Relaxed crystal structures

Cs2ZnSnSe4 (P2/c), relaxed in r2SCAN+rVV10:
{"group": "P2/n", "cell": {"a": 7.727, "b": 12.451, "c": 6.325, "beta": 114.35}, "sites": [["Cs", "2e", 0.25, 0.6106, 0.25], ["Cs", "2f", 0.25, 0.8887, 0.75], ["Sn", "2e", 0.25, 0.2481, 0.25], ["Zn", "2f", 0.25, 0.257, 0.75], ["Se", "4g", 0.4458, 0.3633, 0.1014], ["Se", "4g", 0.4448, 0.1414, 0.6093]]}

Cs2SnTeS4 (I4/mcm), relaxed in r2SCAN+rVV10:
{"group": "I4/mcm", "cell": {"a": 8.228, "c": 14.454}, "sites": [["Cs", "4a", 0, 0, 0.25], ["Cs", "4c", 0, 0, 0], ["Sn", "4b", 0, 0.5, 0.25], ["Te", "4d", 0, 0.5, 0], ["S", "16l", 0.158, 0.658, 0.1406]]}

Cs2ZnSnSe4 (I-42m), relaxed in r2SCAN+rVV10:
{"group": "I-42m", "cell": {"a": 8.537, "c": 6.915}, "sites": [["Cs", "4c", 0, 0.5, 0], ["Sn", "2a", 0, 0, 0], ["Zn", "2b", 0, 0, 0.5], ["Se", "8i", 0.1545, 0.1545, 0.2528]]}

Cs2ZnSnSe4 (C2/c), relaxed in r2SCAN+rVV10:
{"group": "C2/c", "cell": {"a": 11.362, "b": 11.302, "c": 16.922, "beta": 100.48}, "sites": [["Cs", "8f", 0.4669, 0.1816, 0.1045], ["Cs", "8f", 0.218, 0.0577, 0.6068], ["Zn", "8f", 0.4038, 0.1789, 0.8264], ["Sn", "8f", 0.151, 0.0721, 0.3366], ["Se", "4e", 0, 0.9312, 0.25], ["Se", "4e", 0, 0.4532, 0.25], ["Se", "8f", 0.2087, 0.4288, 0.0785], ["Se", "8f", 0.2571, 0.1966, 0.2489], ["Se", "8f", 0.4604, 0.3078, 0.5752]]}

Cs2HgSnS4 (C2/m), relaxed in r2SCAN+rVV10:
{"group": "C2/m", "cell": {"a": 15.507, "b": 7.422, "c": 10.37, "beta": 116.2}, "sites": [["Cs", "4i", 0.8807, 0, 0.2771], ["Cs", "4i", 0.1238, 0.5, 0.3558], ["Hg", "4g", 0, 0.2449, 0], ["Sn", "4i", 0.217, 0, 0.2095], ["S", "8j", 0.1608, 0.2594, 0.045], ["S", "4i", 0.1276, 0, 0.3459], ["S", "4i", 0.3844, 0, 0.325]]}

Cs2HgSnS4 (P21/c), relaxed in r2SCAN+rVV10:
{"group": "P2_1/c", "cell": {"a": 10.994, "b": 7.324, "c": 15.582, "beta": 123.23}, "sites": [["Cs", "4e", 0.1355, -0.0103, 0.3783], ["Cs", "4e", 0.2091, 0.1308, 0.09], ["Hg", "4e", 0.4943, 0.7336, 0.5396], ["Sn", "4e", 0.3043, 0.5993, 0.278], ["S", "4e", 0.1945, 0.4949, 0.3653], ["S", "4e", 0.146, 0.663, 0.1036], ["S", "4e", 0.4635, 0.6467, 0.8875], ["S", "4e", 0.479, 0.1372, 0.8067]]}

Cs2SnGeS4 (P21/c), relaxed in r2SCAN+rVV10:
{"group": "P2_1/c", "cell": {"a": 12.665, "b": 7.864, "c": 22.835, "beta": 151.79}, "sites": [["Cs", "4e", 0.1512, 0.9953, 0.3483], ["Cs", "4e", 0.0789, 0.2004, 0.5816], ["Sn", "4e", 0.3035, 0.5019, 0.519], ["Ge", "4e", 0.3274, 0.8042, 0.2859], ["S", "4e", 0.4323, 0.6592, 0.4189], ["S", "4e", -0.0333, 0.7519, 0.0937], ["S", "4e", 0.4202, 1.0674, 0.3385], ["S", "4e", 0.4744, 0.6338, 0.2883]]}

Cs2SnGeS4 (P-1), relaxed in r2SCAN+rVV10:
{"group": "P-1", "cell": {"a": 12.635, "b": 8.059, "c": 11.911, "alpha": 84.59, "beta": 63.68, "gamma": 80.04}, "sites": [["Cs", "2i", 0.4358, 1.0107, 0.3664], ["Cs", "2i", 0.4762, 0.4997, 0.8286], ["Cs", "2i", 0.9736, 0.1944, 0.6148], ["Cs", "2i", 0.9209, 0.2792, 0.0498], ["Sn", "2i", 0.2626, 0.5672, 0.5169], ["Sn", "2i", 0.2793, 1.0351, 0.0272], ["Ge", "2i", 0.7537, 0.7513, 0.2808], ["Ge", "2i", 0.7568, 0.6474, 0.7946], ["S", "2i", 0.5906, 0.6494, 0.4318], ["S", "2i", 0.587, 0.8202, 0.9137], ["S", "2i", 0.7619, 0.7008, 0.0969], ["S", "2i", 0.7798, 0.6538, 0.5974], ["S", "2i", 0.7672, 0.0062, 0.3066], ["S", "2i", 0.7499, 0.3952, 0.8742], ["S", "2i", 0.8965, 0.5441, 0.2848], ["S", "2i", 0.8901, 0.813, 0.7771]]}

Cs2HgSnS4 (P-1), relaxed in r2SCAN+rVV10:
{"group": "P-1", "cell": {"a": 8.272, "b": 7.512, "c": 11.125, "alpha": 94.94, "beta": 117.85, "gamma": 112.67}, "sites": [["Cs", "2i", 0.7805, 0.4255, 0.6494], ["Cs", "2i", 0.2123, 0.2327, 0.6872], ["Hg", "2i", 0.0678, 0.2624, 0.9951], ["Sn", "2i", 0.5575, 0.8976, 0.7807], ["S", "2i", 0.7461, 0.8922, 0.6738], ["S", "2i", 0.1973, 0.7644, 0.6335], ["S", "2i", 0.7522, 0.2534, 0.9428], ["S", "2i", 0.6098, 0.7049, 0.9489]]}

Cs2HgSnS4 (Pbca), relaxed in r2SCAN+rVV10:
{"group": "Pbca", "cell": {"a": 18.822, "b": 7.397, "c": 15.532}, "sites": [["Cs", "8c", 0.1702, 0.5178, 0.0162], ["Cs", "8c", 0.1408, 0.9145, 0.214], ["Hg", "8c", 0.0076, 0.2325, 0.0328], ["Sn", "8c", 0.0994, 0.0756, 0.8523], ["S", "8c", 0.1468, 1.0072, 0.9914], ["S", "8c", 0.1745, 0.1147, 0.7349], ["S", "8c", 0.0233, 0.3395, 0.8903], ["S", "8c", 0.0138, 0.836, 0.822]]}

Cs2HgSnS4 (C2/c), relaxed in r2SCAN+rVV10:
{"group": "C2/c", "cell": {"a": 11.258, "b": 11.231, "c": 16.394, "beta": 101.5}, "sites": [["Cs", "8f", 0.4558, 0.1939, 0.1035], ["Cs", "8f", 0.2173, 0.0557, 0.6117], ["Hg", "8f", 0.4023, 0.1738, 0.8277], ["Sn", "8f", 0.1478, 0.0711, 0.3417], ["S", "4e", 0, 0.9427, 0.25], ["S", "4e", 0, 0.4701, 0.25], ["S", "8f", 0.2257, 0.429, 0.0734], ["S", "8f", 0.2587, 0.1859, 0.2605], ["S", "8f", 0.4566, 0.3167, 0.5708]]}
